Relaxed structures: R-3m RbHoSe2(0001) on Fd-3m Ge(110)

6 cells of RbHoSe2(0001) on 4 of Ge(110), with [11-20] along [1-10]; the film is strained by +4.3% and −4.2% in the plane and −0.4% along its normal. The learned potential PET-MAD placed the film on the substrate, for up to three pairs of terminations. DFT then relaxed up to 6 Å on each side of the interface, with the rest of the substrate held and the rest of the film rigid, and the same atoms of each slab alone.

The interface (88 Ge, 8 H, 18 Ho, 18 Rb and 36 Se atoms), relaxed in r2SCAN+rVV10:
168
Lattice="4.0008 0 0 0 22.632 0 0 0 60.48" pbc="T T F"
H 0.011 1.942 6.52
H 2.002 5.136 6.517
H 0.011 7.6 6.52
H 2.002 10.794 6.517
H 0.011 13.258 6.52
H 2.002 16.452 6.517
H 0.011 18.916 6.52
H 2.002 22.11 6.517
Ge 0.004 2.852 7.762
Ge 2.004 4.229 7.762
Ge 0.004 8.509 7.762
Ge 2.004 9.887 7.762
Ge 0.004 14.168 7.762
Ge 2.004 15.545 7.762
Ge 0.004 19.826 7.762
Ge 2.004 21.203 7.762
Ge 2.004 0.001 9.734
Ge 0.004 1.418 9.733
Ge 2.004 5.659 9.734
Ge 0.004 7.076 9.733
Ge 2.004 11.317 9.734
Ge 0.004 12.734 9.733
Ge 2.004 16.975 9.734
Ge 0.004 18.392 9.733
Ge 0.002 2.829 11.736
Ge 2.003 4.246 11.736
Ge 0.002 8.487 11.736
Ge 2.003 9.904 11.736
Ge 0.002 14.145 11.736
Ge 2.003 15.562 11.736
Ge 0.002 19.803 11.736
Ge 2.003 21.22 11.736
Ge 2 0 13.737
Ge 0 1.415 13.737
Ge 2 5.658 13.737
Ge 0 7.073 13.737
Ge 2 11.316 13.737
Ge 0 12.731 13.737
Ge 2 16.974 13.737
Ge 0 18.389 13.737
Ge 0 2.829 15.737
Ge 2 4.244 15.737
Ge 0 8.487 15.737
Ge 2 9.902 15.737
Ge 0 14.145 15.737
Ge 2 15.56 15.737
Ge 0 19.803 15.737
Ge 2 21.218 15.737
Ge 2 0 17.737
Ge 0 1.415 17.737
Ge 2 5.658 17.737
Ge 0 7.073 17.737
Ge 2 11.316 17.737
Ge 0 12.731 17.737
Ge 2 16.974 17.737
Ge 0 18.389 17.737
Ge 0 2.829 19.738
Ge 2 4.244 19.738
Ge 0 8.487 19.738
Ge 2 9.902 19.738
Ge 0 14.145 19.738
Ge 2 15.56 19.738
Ge 0 19.803 19.738
Ge 2 21.218 19.738
Ge 2 0 21.738
Ge 0 1.415 21.738
Ge 2 5.658 21.738
Ge 0 7.073 21.738
Ge 2 11.316 21.738
Ge 0 12.731 21.738
Ge 2 16.974 21.738
Ge 0 18.389 21.738
Ge 1.999 4.229 23.733
Ge 2.003 9.858 23.724
Ge 2.004 15.551 23.732
Ge 2 21.226 23.727
Ge 3.999 2.804 23.777
Ge 0.003 8.43 23.786
Ge 0.004 14.125 23.757
Ge 0 19.807 23.756
Ge 2.007 11.285 25.735
Ge 2.006 17.028 25.713
Ge 3.994 1.444 25.837
Ge 2.003 5.58 25.799
Ge 0.002 7.038 25.835
Ge 0.006 12.716 25.769
Ge 0.005 18.465 25.813
Ge 1.994 22.622 25.757
Ge 2.014 15.159 27.212
Ge 2.012 9.463 27.328
Ge 1.985 20.725 27.26
Ge 2.007 3.71 27.377
Ge 0.014 13.938 27.954
Ge 0.012 8.247 28.071
Ge 3.987 19.532 28.12
Ge 0.006 2.488 28.178
Rb 2.05 21.903 30.732
Rb 2.035 6.637 30.753
Rb 2.034 14.152 30.894
Se 2.045 1.581 33.015
Se 0.041 5.335 33.007
Se 2.043 9.092 33.006
Se 2.045 16.637 33.038
Se 0.046 20.467 32.967
Se 0.04 12.866 33.086
Ho 0.045 0.283 34.547
Ho 2.042 4.014 34.512
Ho 0.042 7.807 34.547
Ho 2.042 11.52 34.542
Ho 2.046 19.118 34.467
Ho 0.044 15.369 34.59
Se 0.042 2.755 36.106
Se 2.043 6.497 36.107
Se 0.042 10.267 36.125
Se 2.044 14.045 36.134
Se 0.046 17.872 36.086
Se 2.045 21.591 36.094
Rb 2.044 1.395 38.489
Rb 0.044 5.167 38.489
Rb 2.044 8.939 38.489
Rb 0.044 12.711 38.489
Rb 2.044 16.483 38.489
Rb 0.044 20.255 38.489
Se 0.043 0.155 40.871
Se 2.043 3.927 40.871
Se 0.043 7.699 40.871
Se 2.043 11.471 40.871
Se 0.043 15.243 40.871
Se 2.043 19.015 40.871
Ho 0.043 2.654 42.426
Ho 2.044 6.426 42.426
Ho 0.043 10.198 42.426
Ho 2.044 13.97 42.426
Ho 0.043 17.742 42.426
Ho 2.044 21.514 42.426
Se 2.045 1.377 43.98
Se 0.044 5.149 43.98
Se 2.045 8.921 43.98
Se 0.044 12.693 43.98
Se 2.045 16.465 43.98
Se 0.044 20.237 43.98
Rb 0.044 0.138 46.36
Rb 2.044 3.91 46.36
Rb 0.044 7.682 46.36
Rb 2.044 11.454 46.36
Rb 0.044 15.226 46.36
Rb 2.044 18.998 46.36
Se 0.043 2.67 48.741
Se 2.043 6.442 48.741
Se 0.043 10.214 48.741
Se 2.043 13.986 48.741
Se 0.043 17.758 48.741
Se 2.043 21.53 48.741
Ho 2.043 1.402 50.346
Ho 0.043 5.124 50.3
Ho 2.043 8.946 50.346
Ho 0.043 12.668 50.3
Ho 2.043 16.49 50.346
Ho 0.043 20.212 50.3
Se 0.044 0.085 51.894
Se 2.047 3.852 51.882
Se 0.044 7.629 51.894
Se 2.047 11.396 51.882
Se 0.044 15.173 51.894
Se 2.047 18.94 51.882
Rb 2.046 6.259 53.998
Rb 2.046 13.803 53.998
Rb 2.046 21.347 53.998

The strained slab of R-3m RbHoSe2(0001) alone (18 Ho, 18 Rb and 36 Se atoms), relaxed in r2SCAN+rVV10:
72
Lattice="4.0008 0 0 0 22.632 0 0 0 38.4" pbc="T T F"
Rb 2.05 6.691 7.718
Rb 2.049 14.235 7.718
Rb 2.05 21.779 7.718
Se 2.049 1.563 9.775
Se 0.049 5.325 9.765
Se 2.05 9.107 9.775
Se 0.049 12.869 9.765
Se 2.05 16.651 9.775
Se 0.049 20.413 9.765
Ho 0.049 0.29 11.346
Ho 2.049 4.001 11.29
Ho 0.049 7.834 11.345
Ho 2.05 11.545 11.29
Ho 0.049 15.378 11.346
Ho 2.05 19.089 11.29
Se 0.049 2.755 12.87
Se 2.05 6.496 12.863
Se 0.049 10.299 12.87
Se 2.05 14.04 12.863
Se 0.049 17.843 12.87
Se 2.05 21.585 12.863
Rb 2.05 1.396 15.263
Rb 0.05 5.168 15.263
Rb 2.05 8.94 15.263
Rb 0.05 12.712 15.263
Rb 2.05 16.484 15.263
Rb 0.05 20.256 15.263
Se 0.049 0.155 17.644
Se 2.049 3.928 17.644
Se 0.049 7.7 17.644
Se 2.049 11.472 17.644
Se 0.049 15.244 17.644
Se 2.049 19.015 17.644
Ho 0.049 2.654 19.2
Ho 2.05 6.426 19.2
Ho 0.049 10.198 19.2
Ho 2.05 13.97 19.2
Ho 0.049 17.742 19.2
Ho 2.05 21.514 19.2
Se 2.05 1.377 20.754
Se 0.05 5.149 20.754
Se 2.05 8.921 20.754
Se 0.05 12.693 20.754
Se 2.05 16.465 20.754
Se 0.05 20.237 20.754
Rb 0.05 0.139 23.134
Rb 2.05 3.911 23.134
Rb 0.05 7.683 23.134
Rb 2.05 11.455 23.134
Rb 0.05 15.227 23.134
Rb 2.05 18.999 23.134
Se 0.049 2.67 25.515
Se 2.049 6.442 25.515
Se 0.049 10.214 25.515
Se 2.049 13.986 25.515
Se 0.049 17.758 25.515
Se 2.049 21.53 25.515
Ho 2.049 1.403 27.119
Ho 0.05 5.124 27.073
Ho 2.049 8.947 27.119
Ho 0.05 12.668 27.073
Ho 2.049 16.491 27.119
Ho 0.05 20.212 27.073
Se 0.05 0.086 28.667
Se 2.053 3.853 28.655
Se 0.05 7.63 28.667
Se 2.053 11.396 28.655
Se 0.05 15.174 28.667
Se 2.053 18.941 28.655
Rb 2.052 6.259 30.771
Rb 2.052 13.803 30.771
Rb 2.052 21.347 30.771
